Relaxed structures: C2/m MnPS3(001) on Pna21 MgSiN2(120)

4 cells of MnPS3(001) on 2 of MgSiN2(120), with [010] along [001]; the film is strained by +2.4% and −4.7% in the plane and +1.3% along its normal. The learned potential PET-MAD placed the film on the substrate, for up to three pairs of terminations. DFT then relaxed up to 6 Å on each side of the interface, with the rest of the substrate held and the rest of the film rigid, and the same atoms of each slab alone.

The interface (56 Mg, 24 Mn, 112 N, 24 P, 72 S and 56 Si atoms), relaxed in r2SCAN+rVV10:
344
Lattice="9.9478 0 0 0 12.3389 0 0 0 50.4" pbc="T T F"
N 3.157 0.711 6.812
N 8.131 0.711 6.812
N 2.899 9.668 7.005
N 7.873 9.668 7.005
Mg 4.883 6.845 7.145
Mg 9.856 6.845 7.145
Mg 4.889 9.928 7.145
Mg 9.863 9.928 7.145
N 3.173 3.982 7.176
N 8.147 3.982 7.176
Si 4.661 0.737 7.363
Si 9.635 0.737 7.363
Si 4.768 3.778 7.418
Si 9.742 3.778 7.418
N 2.875 6.804 7.352
N 7.849 6.804 7.352
N 0.399 2.252 7.783
N 5.373 2.252 7.783
Mg 2.466 11.441 7.8
Mg 7.44 11.441 7.8
Mg 2.424 2.225 7.865
Mg 7.398 2.225 7.865
N 0.701 5.089 7.873
N 5.675 5.089 7.873
Si 2.45 5.313 8.005
Si 7.424 5.313 8.005
Si 2.456 8.383 7.986
Si 7.43 8.383 7.986
N 0.426 11.732 8.084
N 5.4 11.732 8.084
N 0.693 8.348 8.233
N 5.667 8.348 8.233
N 3.179 8.498 9.603
N 8.153 8.498 9.603
N 2.852 5.16 9.722
N 7.826 5.16 9.722
Si 4.892 8.528 9.779
Si 9.866 8.528 9.779
Si 4.906 11.593 9.8
Si 9.88 11.593 9.8
Mg 4.954 2.258 9.914
Mg 9.927 2.258 9.914
Mg 4.963 5.429 9.883
Mg 9.937 5.429 9.883
N 3.19 11.806 9.86
N 8.164 11.806 9.86
N 2.855 2.281 10.031
N 7.829 2.281 10.031
N 0.39 10.07 10.49
N 5.364 10.07 10.49
N 0.701 0.533 10.675
N 5.675 0.533 10.675
Mg 2.477 6.977 10.716
Mg 7.451 6.977 10.716
Mg 2.49 10.062 10.714
Mg 7.464 10.062 10.714
Si 2.433 0.73 10.755
Si 7.407 0.73 10.755
Si 2.424 3.819 10.756
Si 7.398 3.819 10.756
N 0.393 7.195 10.831
N 5.367 7.195 10.831
N 0.692 3.832 10.978
N 5.665 3.832 10.978
N 3.181 4.025 12.302
N 8.154 4.025 12.302
N 2.87 0.667 12.462
N 7.843 0.667 12.462
Si 4.909 4.029 12.525
Si 9.883 4.029 12.525
Si 4.909 7.111 12.52
Si 9.883 7.111 12.52
Mg 4.971 10.129 12.548
Mg 9.945 10.129 12.548
Mg 4.971 0.889 12.571
Mg 9.945 0.889 12.571
N 3.181 7.307 12.625
N 8.154 7.307 12.625
N 2.87 10.126 12.795
N 7.843 10.126 12.795
N 0.383 5.571 13.237
N 5.357 5.571 13.237
N 0.694 8.39 13.407
N 5.667 8.39 13.407
Mg 2.485 2.469 13.461
Mg 7.458 2.469 13.461
Mg 2.485 5.568 13.485
Mg 7.458 5.568 13.485
Si 2.422 8.586 13.512
Si 7.396 8.586 13.512
Si 2.422 11.668 13.507
Si 7.396 11.668 13.507
N 0.383 2.691 13.571
N 5.357 2.691 13.571
N 0.694 11.672 13.73
N 5.667 11.672 13.73
N 3.181 11.878 15.05
N 8.154 11.878 15.05
N 2.87 8.52 15.21
N 7.843 8.52 15.21
Si 4.909 2.625 15.268
Si 9.883 2.625 15.268
Mg 4.971 5.643 15.296
Mg 9.945 5.643 15.296
Mg 4.971 8.742 15.319
Mg 9.945 8.742 15.319
Si 4.909 11.882 15.273
Si 9.883 11.882 15.273
N 3.181 2.821 15.373
N 8.154 2.821 15.373
N 2.87 5.64 15.543
N 7.843 5.64 15.543
N 0.383 1.085 15.985
N 5.357 1.085 15.985
Mg 2.485 1.082 16.233
Mg 7.458 1.082 16.233
N 0.694 3.904 16.155
N 5.667 3.904 16.155
Mg 2.485 10.322 16.209
Mg 7.458 10.322 16.209
Si 2.422 4.1 16.261
Si 7.396 4.1 16.261
Si 2.422 7.182 16.255
Si 7.396 7.182 16.255
N 0.383 10.544 16.319
N 5.357 10.544 16.319
N 0.694 7.186 16.478
N 5.667 7.186 16.478
N 3.181 7.391 17.798
N 8.154 7.391 17.798
Mg 4.971 1.157 18.044
Mg 9.945 1.157 18.044
N 2.87 4.034 17.958
N 7.843 4.034 17.958
Si 4.909 7.396 18.021
Si 9.883 7.396 18.021
Si 4.909 10.477 18.016
Si 9.883 10.477 18.016
Mg 4.971 4.256 18.067
Mg 9.945 4.256 18.067
N 3.181 10.674 18.121
N 8.154 10.674 18.121
N 2.87 1.154 18.291
N 7.843 1.154 18.291
N 0.383 8.938 18.733
N 5.357 8.938 18.733
N 0.694 11.756 18.903
N 5.667 11.756 18.903
Si 2.422 2.696 19.003
Si 7.396 2.696 19.003
Mg 2.485 5.836 18.957
Mg 7.458 5.836 18.957
Mg 2.485 8.935 18.981
Mg 7.458 8.935 18.981
Si 2.422 11.953 19.009
Si 7.396 11.953 19.009
N 0.383 6.058 19.067
N 5.357 6.058 19.067
N 0.694 2.7 19.226
N 5.667 2.7 19.226
N 3.171 2.883 20.555
N 8.149 2.88 20.555
N 2.837 11.863 20.714
N 7.87 11.856 20.721
Si 4.903 2.899 20.775
Si 9.886 2.897 20.774
Si 4.915 5.987 20.766
Si 9.897 5.989 20.773
Mg 4.977 9.013 20.809
Mg 9.94 8.992 20.79
Mg 0.018 12.069 20.833
Mg 4.945 12.084 20.814
N 3.183 6.193 20.858
N 8.164 6.187 20.861
N 7.858 9.004 21.039
N 2.88 9.013 21.051
N 0.377 4.442 21.489
N 5.337 4.443 21.498
Mg 2.471 4.455 21.64
Mg 7.435 4.452 21.63
N 5.685 7.264 21.626
Mg 2.491 1.29 21.716
Mg 7.436 1.285 21.682
N 0.703 7.274 21.653
Si 2.426 7.484 21.736
Si 7.4 7.478 21.723
N 0.374 1.556 21.803
N 5.317 1.552 21.805
Si 2.401 10.532 21.803
Si 7.392 10.525 21.792
N 5.674 10.568 21.932
N 0.667 10.483 22.003
N 3.154 10.796 23.325
N 2.924 7.363 23.434
N 7.867 7.388 23.435
N 8.145 10.637 23.397
Si 4.952 1.416 23.537
Si 9.916 1.43 23.519
Si 4.916 10.734 23.512
Mg 9.913 4.509 23.623
Mg 4.985 7.559 23.583
Mg 9.932 7.653 23.629
Si 9.889 10.764 23.551
N 3.207 1.638 23.715
N 8.172 1.612 23.656
Mg 4.917 4.491 23.66
N 2.885 4.489 23.776
N 7.896 4.482 23.754
Si 7.303 2.945 24.145
Si 2.299 2.951 24.181
Si 2.186 6.024 24.17
Si 7.192 6.001 24.163
N 0.423 12.275 24.16
N 5.416 12.262 24.168
N 0.685 2.765 24.32
N 5.697 2.763 24.305
N 5.181 9.353 24.455
N 0.644 6.072 24.613
Mg 3.021 9.133 24.614
Mg 7.191 9.093 24.597
N 0.522 9.459 24.639
Mg 2.431 12.242 24.604
Mg 7.412 12.213 24.563
N 5.661 6.029 24.657
P 0.349 9.269 26.238
S 8.541 8.238 26.685
S 2.03 8.181 26.839
S 3.562 11.172 27.043
S 6.971 11.172 27.042
S 0.312 11.149 27.118
S 2.016 1.825 27.21
S 5.269 1.794 27.177
S 8.569 1.821 27.186
S 0.306 4.759 27.205
S 3.604 4.923 27.191
S 5.298 7.884 27.219
S 7.031 4.893 27.281
P 5.263 12.152 27.565
P 0.308 2.801 27.698
P 5.311 5.902 27.673
Mn 3.558 8.945 28.787
Mn 7.022 8.918 28.771
Mn 3.673 2.808 28.873
Mn 6.904 2.8 28.868
Mn 1.895 5.793 28.904
Mn 1.928 11.901 28.905
Mn 8.642 11.912 28.89
Mn 8.688 5.727 29.003
P 0.297 8.937 29.391
P 5.278 12.03 29.791
P 0.32 2.731 29.911
P 5.286 5.903 29.877
S 0.319 7.004 30.315
S 1.924 9.897 30.332
S 8.618 9.901 30.325
S 5.285 10.065 30.282
S 3.632 0.692 30.386
S 6.934 0.688 30.369
S 0.316 0.767 30.443
S 3.602 6.893 30.398
S 6.964 6.899 30.414
S 8.598 3.708 30.507
S 1.977 3.75 30.47
S 5.286 3.94 30.455
S 0.311 2.647 33.647
S 3.669 2.724 33.639
S 6.902 2.724 33.639
S 5.285 5.731 33.647
S 1.928 5.809 33.639
S 8.643 5.809 33.639
S 0.311 8.816 33.647
S 3.669 8.893 33.639
S 6.902 8.893 33.639
S 5.285 11.901 33.647
S 1.928 11.978 33.639
S 8.643 11.978 33.639
P 0.311 0.639 34.166
P 5.285 3.724 34.166
P 0.311 6.809 34.166
P 5.285 9.893 34.166
Mn 3.623 0.642 35.277
Mn 6.948 0.642 35.277
Mn 1.974 3.727 35.277
Mn 8.597 3.727 35.277
Mn 3.623 6.811 35.277
Mn 6.948 6.811 35.277
Mn 1.974 9.896 35.277
Mn 8.597 9.896 35.277
P 0.311 0.645 36.389
P 5.285 3.729 36.389
P 0.311 6.814 36.389
P 5.285 9.899 36.389
S 1.928 1.645 36.915
S 8.643 1.645 36.915
S 5.285 1.722 36.907
S 3.669 4.729 36.915
S 6.902 4.729 36.915
S 0.311 4.807 36.907
S 1.928 7.814 36.915
S 8.643 7.814 36.915
S 5.285 7.892 36.907
S 3.669 10.899 36.915
S 6.902 10.899 36.915
S 0.311 10.976 36.907
S 0.311 0.612 40.228
S 3.669 0.69 40.22
S 6.902 0.69 40.22
S 5.285 3.697 40.228
S 1.928 3.774 40.22
S 8.643 3.774 40.22
S 0.311 6.782 40.228
S 3.669 6.859 40.22
S 6.902 6.859 40.22
S 1.928 9.944 40.22
S 5.285 9.866 40.228
S 8.643 9.944 40.22
P 5.285 1.69 40.746
P 0.311 4.774 40.746
P 5.285 7.859 40.746
P 0.311 10.944 40.746
Mn 1.974 1.692 41.858
Mn 8.597 1.692 41.858
Mn 3.623 4.777 41.858
Mn 6.948 4.777 41.858
Mn 1.974 7.862 41.858
Mn 8.597 7.862 41.858
Mn 3.623 10.947 41.858
Mn 6.948 10.947 41.858
P 5.285 1.695 42.969
P 0.311 4.78 42.969
P 5.285 7.865 42.969
P 0.311 10.949 42.969
S 3.669 2.695 43.495
S 6.902 2.695 43.495
S 0.311 2.772 43.487
S 1.928 5.78 43.495
S 8.643 5.78 43.495
S 5.285 5.857 43.487
S 0.311 8.942 43.487
S 3.669 8.864 43.495
S 6.902 8.864 43.495
S 1.928 11.949 43.495
S 8.643 11.949 43.495
S 5.285 12.027 43.487

The strained slab of C2/m MnPS3(001) alone (24 Mn, 24 P and 72 S atoms), relaxed in r2SCAN+rVV10:
120
Lattice="9.9478 0 0 0 12.3389 0 0 0 30.24" pbc="T T F"
S 5.285 1.642 6.914
S 1.977 1.758 6.911
S 8.594 1.759 6.911
S 0.311 4.727 6.914
S 3.62 4.842 6.911
S 6.952 4.842 6.911
S 5.287 7.811 6.914
S 1.978 7.928 6.911
S 8.594 7.928 6.91
S 0.312 10.896 6.914
S 3.62 11.011 6.91
S 6.951 11.012 6.911
P 0.312 2.761 7.446
P 5.286 5.845 7.446
P 0.312 8.93 7.446
P 5.285 12.014 7.446
Mn 3.649 2.767 8.545
Mn 6.922 2.767 8.545
Mn 1.948 5.852 8.544
Mn 8.623 5.853 8.544
Mn 3.65 8.937 8.545
Mn 6.923 8.937 8.545
Mn 1.949 12.021 8.544
Mn 8.624 12.022 8.544
P 0.313 2.78 9.65
P 5.286 5.863 9.65
P 0.312 8.949 9.65
P 5.287 12.033 9.65
S 3.619 0.697 10.181
S 6.954 0.697 10.181
S 0.313 0.81 10.173
S 1.98 3.783 10.182
S 8.592 3.783 10.18
S 5.285 3.893 10.175
S 3.619 6.866 10.181
S 6.953 6.867 10.181
S 0.312 6.979 10.173
S 1.98 9.951 10.181
S 8.592 9.952 10.181
S 5.287 10.063 10.174
S 0.312 2.736 13.49
S 3.67 2.814 13.482
S 6.902 2.814 13.482
S 5.286 5.821 13.49
S 1.928 5.899 13.482
S 8.644 5.899 13.482
S 0.312 8.906 13.49
S 3.67 8.983 13.482
S 6.902 8.983 13.482
S 5.286 11.991 13.49
S 1.928 12.068 13.482
S 8.644 12.068 13.482
P 0.312 0.729 14.009
P 5.286 3.814 14.009
P 0.312 6.899 14.009
P 5.286 9.983 14.009
Mn 3.624 0.732 15.12
Mn 6.948 0.732 15.12
Mn 1.974 3.817 15.12
Mn 8.598 3.817 15.12
Mn 3.624 6.901 15.12
Mn 6.948 6.901 15.12
Mn 1.974 9.986 15.12
Mn 8.598 9.986 15.12
P 0.312 0.735 16.231
P 5.286 3.819 16.231
P 0.312 6.904 16.231
P 5.286 9.989 16.231
S 5.286 1.812 16.75
S 0.312 4.897 16.75
S 5.286 7.982 16.75
S 0.312 11.066 16.75
S 1.928 1.735 16.758
S 8.644 1.735 16.758
S 3.67 4.819 16.758
S 6.902 4.819 16.758
S 1.928 7.904 16.758
S 8.644 7.904 16.758
S 3.67 10.989 16.758
S 6.902 10.989 16.758
S 0.312 0.702 20.071
S 3.67 0.779 20.063
S 6.902 0.779 20.063
S 5.286 3.787 20.071
S 1.928 3.864 20.063
S 8.644 3.864 20.063
S 0.312 6.872 20.071
S 3.67 6.949 20.063
S 6.902 6.949 20.063
S 1.928 10.034 20.063
S 5.286 9.956 20.071
S 8.644 10.034 20.063
P 5.286 1.78 20.589
P 0.312 4.864 20.589
P 5.286 7.949 20.589
P 0.312 11.034 20.589
Mn 1.974 1.782 21.701
Mn 8.598 1.782 21.701
Mn 3.624 4.867 21.701
Mn 6.948 4.867 21.701
Mn 1.974 7.952 21.701
Mn 8.598 7.952 21.701
Mn 3.624 11.036 21.701
Mn 6.948 11.036 21.701
P 5.286 1.785 22.812
P 0.312 4.87 22.812
P 5.286 7.955 22.812
P 0.312 11.039 22.812
S 3.67 2.785 23.338
S 6.902 2.785 23.338
S 0.312 2.862 23.33
S 1.928 5.87 23.338
S 5.286 5.947 23.33
S 8.644 5.87 23.338
S 0.312 9.032 23.33
S 3.67 8.954 23.338
S 6.902 8.954 23.338
S 1.928 12.039 23.338
S 8.644 12.039 23.338
S 5.286 12.117 23.33
